Relaxed structures: Fm-3m Al(100) on Cmcm InBr(010)

13 cells of Al(100) on 5 of InBr(010), with [05-1] along [201]; the film is strained by +0.1% and −0.8% in the plane and +0.5% along its normal. The learned potential PET-MAD placed the film on the substrate, for up to three pairs of terminations. DFT then relaxed up to 6 Å on each side of the interface, with the rest of the substrate held and the rest of the film rigid, and the same atoms of each slab alone.

The interface (Al78Br40In40), relaxed in r2SCAN+rVV10:
158
Lattice="-8.9983 4.5398 0 -4.4992 -9.0797 0 0 0 48" pbc="T T F"
In -8.997 -5.678 6.566
In -4.498 -5.678 6.566
In -8.997 -1.138 6.566
In -4.498 -1.138 6.566
In -8.997 3.402 6.566
Br -6.749 -7.938 7.154
Br -11.248 -3.398 7.154
Br -6.749 -3.398 7.154
Br -2.25 -3.398 7.154
Br -6.749 1.142 7.154
Br -8.998 -5.668 9.556
Br -4.499 -5.668 9.556
Br -8.998 -1.128 9.556
Br -4.499 -1.128 9.556
Br -8.998 3.412 9.556
In -6.748 -7.942 10.137
In -11.247 -3.402 10.137
In -6.748 -3.402 10.137
In -2.249 -3.402 10.137
In -6.748 1.138 10.137
In -6.749 -5.675 12.709
In -11.248 -1.135 12.709
In -6.749 -1.135 12.709
In -2.25 -1.135 12.709
In -6.749 3.405 12.709
Br -4.499 -7.945 13.302
Br -8.998 -3.405 13.302
Br -4.499 -3.405 13.302
Br -8.998 1.135 13.302
Br -4.499 1.135 13.302
Br -6.749 -5.675 15.694
Br -11.248 -1.135 15.694
Br -6.749 -1.135 15.694
Br -2.25 -1.135 15.694
Br -6.749 3.405 15.694
In -4.499 -7.945 16.288
In -8.998 -3.405 16.288
In -4.499 -3.405 16.288
In -8.998 1.135 16.288
In -4.499 1.135 16.288
In -8.998 -5.675 18.817
In -4.499 -5.675 18.817
In -8.998 -1.135 18.817
In -4.499 -1.135 18.817
In -8.998 3.405 18.817
Br -11.248 -3.405 19.41
Br -6.749 -3.405 19.41
Br -2.25 -3.405 19.41
Br -6.749 1.135 19.41
Br -2.25 1.135 19.41
Br -8.998 -5.675 21.802
Br -4.499 -5.675 21.802
Br -8.998 -1.135 21.802
Br -4.499 -1.135 21.802
Br -8.998 3.405 21.802
In -11.248 -3.405 22.395
In -6.749 -3.405 22.395
In -2.25 -3.405 22.395
In -6.749 1.135 22.395
In -2.25 1.135 22.395
In -6.721 -5.716 24.906
In -11.291 -5.623 24.909
In -11.318 -1.165 24.904
In -6.763 -1.128 24.921
In -2.193 -1.1 24.913
Br -9.019 -3.353 25.484
Br -4.543 -3.404 25.483
Br -4.491 1.107 25.486
Br -8.973 1.156 25.489
Br -4.507 -7.939 25.579
Br -11.135 -5.685 27.873
Br -6.873 -5.63 27.87
Br -2.297 -1.249 27.887
Br -6.755 -1.109 27.939
Br -11.23 -0.99 27.869
In -9.028 -3.413 28.438
In -4.487 -3.403 28.421
In -9.043 1.176 28.441
In -4.491 1.199 28.424
In -4.489 -7.895 28.92
Al -7.762 -4.908 31.346
Al -5.356 -3.502 31.323
Al -9.154 -2.43 31.33
Al -6.728 -1.056 31.335
Al -4.303 0.326 31.324
Al -8.092 1.394 31.331
Al -5.691 2.803 31.35
Al -6.393 -7.35 31.355
Al -3.966 -5.941 31.351
Al -11.561 -3.841 31.355
Al -2.908 -2.101 31.354
Al -0.491 -0.72 31.354
Al -10.55 -0.009 31.353
Al -4.478 -7.865 33.347
Al -8.286 -6.82 33.35
Al -5.866 -5.421 33.359
Al -9.665 -4.367 33.35
Al -3.445 -4.021 33.35
Al -7.251 -2.974 33.354
Al -11.055 -1.922 33.361
Al -4.824 -1.583 33.357
Al -8.631 -0.525 33.356
Al -2.401 -0.188 33.361
Al -6.201 0.867 33.356
Al -10.01 1.911 33.351
Al -7.587 3.312 33.362
Al -6.38 -7.339 35.369
Al -3.957 -5.945 35.368
Al -7.765 -4.897 35.371
Al -11.572 -3.849 35.369
Al -5.337 -3.494 35.366
Al -9.142 -2.457 35.365
Al -2.919 -2.103 35.371
Al -6.727 -1.054 35.367
Al -0.5 -0.703 35.368
Al -10.534 -0.006 35.371
Al -4.311 0.348 35.365
Al -8.116 1.385 35.366
Al -5.688 2.789 35.371
Al -4.477 -7.864 37.35
Al -8.284 -6.817 37.35
Al -5.861 -5.42 37.35
Al -9.668 -4.372 37.35
Al -3.439 -4.023 37.35
Al -7.246 -2.975 37.35
Al -11.053 -1.927 37.35
Al -4.823 -1.578 37.35
Al -8.63 -0.531 37.35
Al -2.4 -0.181 37.35
Al -6.207 0.866 37.35
Al -10.014 1.914 37.35
Al -7.592 3.311 37.35
Al -6.383 -7.342 39.37
Al -3.96 -5.945 39.37
Al -7.767 -4.898 39.37
Al -11.574 -3.85 39.37
Al -5.345 -3.501 39.37
Al -9.152 -2.453 39.37
Al -2.922 -2.104 39.37
Al -6.729 -1.056 39.37
Al -0.499 -0.707 39.37
Al -10.536 -0.008 39.37
Al -4.306 0.341 39.37
Al -8.113 1.388 39.37
Al -5.691 2.785 39.37
Al -4.479 -7.867 41.404
Al -8.286 -6.819 41.404
Al -5.863 -5.422 41.404
Al -9.67 -4.375 41.404
Al -3.44 -4.025 41.404
Al -7.247 -2.978 41.404
Al -11.054 -1.93 41.404
Al -4.825 -1.581 41.404
Al -8.632 -0.533 41.404
Al -2.402 -0.184 41.404
Al -6.209 0.864 41.404
Al -10.016 1.911 41.404
Al -7.593 3.308 41.404

The strained slab of Fm-3m Al(100) alone (Al78), relaxed in r2SCAN+rVV10:
78
Lattice="-8.9983 4.5398 0 -4.4992 -9.0797 0 0 0 24" pbc="T T F"
Al -6.377 -7.338 7.049
Al -3.954 -5.941 7.049
Al -7.761 -4.893 7.049
Al -11.568 -3.846 7.049
Al -5.338 -3.496 7.049
Al -9.146 -2.449 7.049
Al -2.916 -2.1 7.049
Al -6.723 -1.052 7.049
Al -0.493 -0.703 7.049
Al -10.53 -0.004 7.049
Al -4.3 0.345 7.049
Al -8.107 1.393 7.049
Al -5.685 2.789 7.049
Al -4.473 -7.862 9.051
Al -8.28 -6.814 9.051
Al -5.858 -5.417 9.051
Al -9.665 -4.369 9.051
Al -3.435 -4.02 9.051
Al -7.242 -2.972 9.051
Al -11.049 -1.925 9.051
Al -4.819 -1.576 9.051
Al -8.626 -0.528 9.051
Al -2.397 -0.179 9.051
Al -6.204 0.869 9.051
Al -10.011 1.917 9.051
Al -7.588 3.314 9.051
Al -6.377 -7.338 11.044
Al -3.954 -5.941 11.044
Al -7.761 -4.893 11.044
Al -11.568 -3.845 11.044
Al -5.338 -3.496 11.044
Al -9.145 -2.449 11.044
Al -2.916 -2.099 11.044
Al -6.723 -1.052 11.044
Al -0.493 -0.702 11.044
Al -10.53 -0.004 11.044
Al -4.3 0.345 11.044
Al -8.107 1.393 11.044
Al -5.684 2.79 11.044
Al -4.473 -7.861 13.012
Al -8.28 -6.814 13.012
Al -5.857 -5.417 13.012
Al -9.664 -4.369 13.012
Al -3.435 -4.02 13.012
Al -7.242 -2.972 13.012
Al -11.049 -1.925 13.012
Al -4.819 -1.575 13.012
Al -8.626 -0.528 13.012
Al -2.396 -0.178 13.012
Al -6.203 0.869 13.012
Al -10.01 1.917 13.012
Al -7.588 3.314 13.012
Al -6.379 -7.339 15.031
Al -3.956 -5.942 15.031
Al -7.763 -4.895 15.031
Al -11.57 -3.847 15.031
Al -5.34 -3.498 15.031
Al -9.147 -2.45 15.031
Al -2.918 -2.101 15.031
Al -6.725 -1.053 15.031
Al -0.495 -0.704 15.031
Al -10.532 -0.006 15.031
Al -4.302 0.344 15.031
Al -8.109 1.391 15.031
Al -5.687 2.788 15.031
Al -4.475 -7.864 17.066
Al -8.282 -6.816 17.066
Al -5.859 -5.419 17.066
Al -9.666 -4.372 17.066
Al -3.436 -4.022 17.066
Al -7.243 -2.975 17.066
Al -11.05 -1.927 17.066
Al -4.821 -1.578 17.066
Al -8.628 -0.53 17.066
Al -2.398 -0.181 17.066
Al -6.205 0.867 17.066
Al -10.012 1.914 17.066
Al -7.589 3.311 17.066
